Relaxed crystal structures

RhTe2 (P-3m1), relaxed in rev-vdW-DF2:
{"group": "P-3m1", "cell": {"a": 3.937, "c": 5.402}, "sites": [["Rh", "1a", 0, 0, 0], ["Te", "2d", "1/3", "2/3", 0.2561]]}

Cu2Zn (P-3m1), relaxed in rev-vdW-DF2:
{"group": "P-3m1", "cell": {"a": 2.623, "c": 6.28}, "sites": [["Cu", "2d", "1/3", "2/3", 0.3373], ["Zn", "1a", 0, 0, 0]]}

ZnAl2 (P-3m1), relaxed in rev-vdW-DF2:
{"group": "P-3m1", "cell": {"a": 2.845, "c": 6.834}, "sites": [["Zn", "1a", 0, 0, 0], ["Al", "2d", "1/3", "2/3", 0.3299]]}
